Relaxed surfaces of MoB2O6 (C2)

Miller indices refer to the conventional cell with roughly a = 54.4 Å, b = 8.7 Å, c = 5.7 Å, beta = 128.2°. A slab's termination, or an adsorbate's site, needn't be the most stable one. Unless it was free, the lattice is the bulk crystal's, which may come from another functional.

A (100) slab (16 B, 8 Mo and 48 O atoms), relaxed in r2SCAN with the first 42 atoms held:
72
Lattice="5.4084 0 0 0 8.5804 0 0 0 35.6485" pbc="T T F"
O 2.085 0.892 11.902
B 1.992 8.111 12.063
O 3.532 3.371 12.356
O 4.969 6.111 12.967
O 4.834 0.901 13.146
O 2.425 7.587 13.246
Mo 4.121 2.307 13.774
Mo 3.773 6.578 14.058
O 0.006 3.275 14.699
O 3.077 5.171 14.705
O 2.855 1.831 14.779
O 4.479 7.609 15.437
B 0.513 3.777 15.865
O 0.431 5.13 16.048
B 0.088 8.083 16.21
O 0.246 0.861 16.271
B 1.228 1.625 16.85
O 1.149 2.99 16.78
O 0.911 7.267 16.929
B 0.89 5.904 17.072
O 2.252 1.092 17.573
O 3.875 3.883 18.05
O 1.353 5.402 18.252
O 3.682 7.287 18.314
Mo 2.943 0.088 18.975
Mo 2.66 4.378 19.106
O 4.25 1.111 19.829
O 1.921 2.997 19.767
O 1.728 8.173 20.031
O 3.351 5.382 20.508
B 4.713 1.613 21.009
O 4.692 2.977 21.152
B 4.375 5.915 21.232
O 4.454 7.28 21.302
O 5.357 5.152 21.811
B 0.106 3.792 21.871
O 5.172 0.84 22.034
B 5.09 8.067 22.216
O 1.124 3.319 22.644
O 2.748 6.122 23.302
O 2.526 0.88 23.376
O 0.189 7.565 23.382
O 2.178 0.22 6.87
O 5.078 5.11 7.257
O 0.277 7.562 8.367
Mo 1.871 8.225 8.407
O 3.117 6.913 8.744
Mo 4.527 5.573 8.767
O 3.575 4.268 9.27
O 1.921 1.149 9.524
O 0.481 5.454 10.077
B 1.873 1.658 10.787
O 1.647 2.994 10.958
B 1.353 5.961 10.965
O 1.474 7.348 11.054
B 2.45 3.845 11.649
O 2.213 5.194 11.704
Mo 1.677 2.191 24.041
Mo 1.501 6.649 24.312
O 0.314 1.587 24.794
O 0.871 5.263 25.077
O 2.797 2.894 25.395
O 2.264 7.661 25.668
B 3.322 2.864 26.646
B 2.368 7.682 27.038
O 0.121 0.013 27.235
O 4.083 1.994 27.253
B 4.384 0.573 27.351
O 3.016 4.085 27.415
B 2.486 5.222 27.479
O 2.026 6.377 27.671
O 3.153 8.479 27.718

A (100) slab (16 B, 8 Mo and 48 O atoms), relaxed in r2SCAN:
72
Lattice="5.4084 0 0 0 8.5804 0 0 0 35.6962" pbc="T T F"
O 3.322 7.927 6.617
O 1.039 7.685 8.169
Mo 2.842 7.838 8.204
O 3.301 6.091 8.662
O 3.062 1.098 8.757
B 4.337 5.405 9.274
B 4.246 0.987 9.429
O 4.188 4.058 9.428
B 0.392 7.396 9.492
O 4.543 8.197 9.502
O 0.073 6.023 9.629
O 5.071 1.906 9.93
B 4.911 3.242 10.235
O 1.364 7.809 10.5
O 0.186 3.701 11.33
O 2.812 2.427 11.537
O 2.57 5.51 11.726
Mo 1.839 6.996 12.118
Mo 1.447 2.851 12.433
O 0.733 1.4 12.936
O 0.471 6.651 13.039
O 3.059 8.114 12.992
O 1.826 3.878 13.957
B 3.489 0.044 14.179
O 3.426 1.41 14.342
B 2.885 4.371 14.671
O 3.062 5.728 14.706
O 3.978 7.857 15.195
O 3.741 3.537 15.329
B 3.617 2.177 15.456
B 3.884 6.52 15.464
O 4.556 6.066 16.556
O 3.68 1.658 16.715
O 1.642 8.136 16.977
O 1.126 4.039 17.067
Mo 2.704 0.541 17.848
Mo 0 5.028 17.848
O 4.282 4.039 18.629
O 3.767 8.136 18.719
O 1.728 1.658 18.982
O 0.852 6.066 19.14
B 1.791 2.177 20.241
B 1.524 6.52 20.233
O 1.667 3.537 20.367
O 1.43 7.857 20.502
B 2.523 4.371 21.025
O 2.347 5.728 20.99
O 1.983 1.41 21.354
B 1.92 0.044 21.518
O 3.582 3.878 21.739
O 4.937 6.651 22.657
O 2.349 8.114 22.704
O 4.676 1.4 22.76
Mo 3.962 2.851 23.263
Mo 3.569 6.996 23.579
O 2.839 5.51 23.97
O 2.596 2.427 24.159
O 5.222 3.701 24.366
O 4.044 7.809 25.196
B 0.497 3.242 25.462
O 0.337 1.906 25.766
O 5.336 6.023 26.067
B 5.016 7.396 26.204
O 0.865 8.197 26.194
B 1.162 0.987 26.267
O 1.221 4.058 26.268
B 1.071 5.405 26.422
O 2.347 1.098 26.939
O 2.107 6.091 27.034
O 4.369 7.685 27.527
Mo 2.567 7.838 27.493
O 2.086 7.927 29.079

A (60-1) slab (32 B, 16 Mo and 96 O atoms), relaxed in r2SCAN with the first 52 atoms held:
144
Lattice="8.5804 0 0 -4.2902 21.2474 0 0 0 25.3599" pbc="T T F"
B 1.717 18.881 10.732
O 3.065 18.645 10.771
Mo 2.307 5.394 10.88
O 1.111 11.45 10.955
O 3.537 0.81 11.076
O -1.3 12.925 11.144
B 5.915 12.854 11.067
O -0.971 7.061 11.223
B 1.613 12.635 11.406
O 2.977 12.777 11.384
O 1.269 19.984 11.39
O 0.901 4.772 11.6
O 6.111 4.595 11.736
B -0.514 13.844 11.772
O 0.84 13.663 11.856
O 5.152 13.442 12.043
Mo 4.526 0.05 12.217
O 3.275 6.331 12.165
B -0.498 7.843 12.234
B 3.792 13.504 12.2
O -1.016 15.015 12.269
O 0.861 7.905 12.391
O 5.13 7.683 12.578
B 3.777 7.502 12.662
O 1.821 16.751 12.698
O 5.191 16.574 12.835
O 5.559 1.362 13.044
B 5.904 8.712 13.028
O -1.313 8.57 13.05
O 3.319 14.286 13.211
O 2.99 8.422 13.29
B 1.625 8.493 13.368
O -0.753 20.537 13.358
O 5.402 9.896 13.479
Mo -1.983 15.952 13.554
B 6.007 2.465 13.703
O 7.355 2.701 13.663
O 3.012 2.592 13.844
O -0.408 11.679 13.838
O 1.145 1.193 13.939
Mo 2.287 15.671 13.904
O 3.324 20.45 13.857
B 1.658 2.452 14.015
O 2.997 11.416 14.034
O -0.919 17.376 14.13
B -0.47 3.713 14.175
O 0.892 3.554 14.27
O 1.092 9.225 14.385
O 5.204 3.259 14.477
O 7.587 4.9 14.597
O 0.88 15.031 14.606
B 3.852 3.284 14.666
O 4.227 16.648 6.693
O -1.373 15.184 6.973
O 1.447 15.937 7.257
O -0.578 9.695 7.559
B -1.768 10.058 7.592
O 5.617 10.483 7.705
Mo 3.259 15.849 7.807
O 3.776 14.25 7.895
O 5.685 1.058 8.028
O 7.225 2.758 8.042
Mo -0.266 15.883 8.023
O 2.936 2.78 8.24
B 5.953 2.355 8.383
B 1.591 2.595 8.377
O 0.777 3.687 8.439
O 3.659 8.849 8.372
O 3.526 20.331 8.391
O 1.118 1.315 8.491
B -0.589 3.764 8.542
O -0.044 12.078 8.524
O -0.888 17.589 8.541
O 4.599 0.508 8.689
B 2.481 8.852 8.783
O 2.926 11.414 8.807
O 5.13 3.196 9.066
O 7.484 4.878 9.142
B 3.776 3.253 9.191
O 1.321 9.08 9.263
Mo 4.429 10.795 9.29
Mo 0.03 0.135 9.439
O -0.2 14.949 9.433
Mo 0.212 10.721 9.479
O 3.392 16.643 9.503
O 1.868 6.39 9.595
B -0.423 18.242 9.656
O 5.106 6.313 9.882
O 5.365 12.275 9.963
O 0.906 18.109 9.953
O -1.272 10.203 10.135
B 3.872 17.763 10.12
O -3.354 17.966 10.099
O 3.275 3.909 10.3
B -2.615 19.082 10.347
O 7.491 0.934 10.43
Mo 6.541 5.691 10.528
O -1.25 18.969 10.454
O -3.145 20.326 10.517
O 4.21 9.913 10.709
Mo 4.301 10.646 14.81
O -2.547 14.844 14.889
Mo -4.136 21.159 14.884
Mo 0.031 10.672 15.124
O 3.462 16.404 15.181
O 1.2 19.962 15.306
O 2.516 6.65 15.374
Mo -0.704 20.456 15.442
O 1.089 17.596 15.497
B 1.766 18.782 15.539
B -0.286 17.312 15.59
O -2.787 19.896 15.571
O 3.358 3.947 15.747
O -1.487 10.122 15.66
B 3.897 17.57 15.7
O 3.144 18.693 15.842
O 5.279 5.807 15.938
O 3.721 9.475 15.865
O 4.834 12.097 15.896
B -2.469 18.613 15.991
O 7.91 0.662 16.141
O -3.332 17.596 16.062
Mo 7.019 5.633 16.231
O -0.198 7.018 16.153
B -2.628 14.406 16.217
O -1.093 18.532 16.21
O 0.633 12.02 16.309
O 3.602 0.573 16.376
O -0.594 16.191 16.368
B 4.049 13.079 16.483
Mo 3.141 5.63 16.55
B 0.251 8.119 16.657
B 1.388 13.09 16.702
B -0.351 14.894 16.733
O 2.744 12.906 16.763
O 4.712 14.24 16.76
O -1.497 14.138 16.899
O 0.678 9.206 17.048
O 0.857 14.318 17.047
O 7.281 4.371 17.284
O 1.849 5.289 17.575
O 6.518 6.963 17.948
O 4.005 6.784 18.013
B 5.267 6.932 18
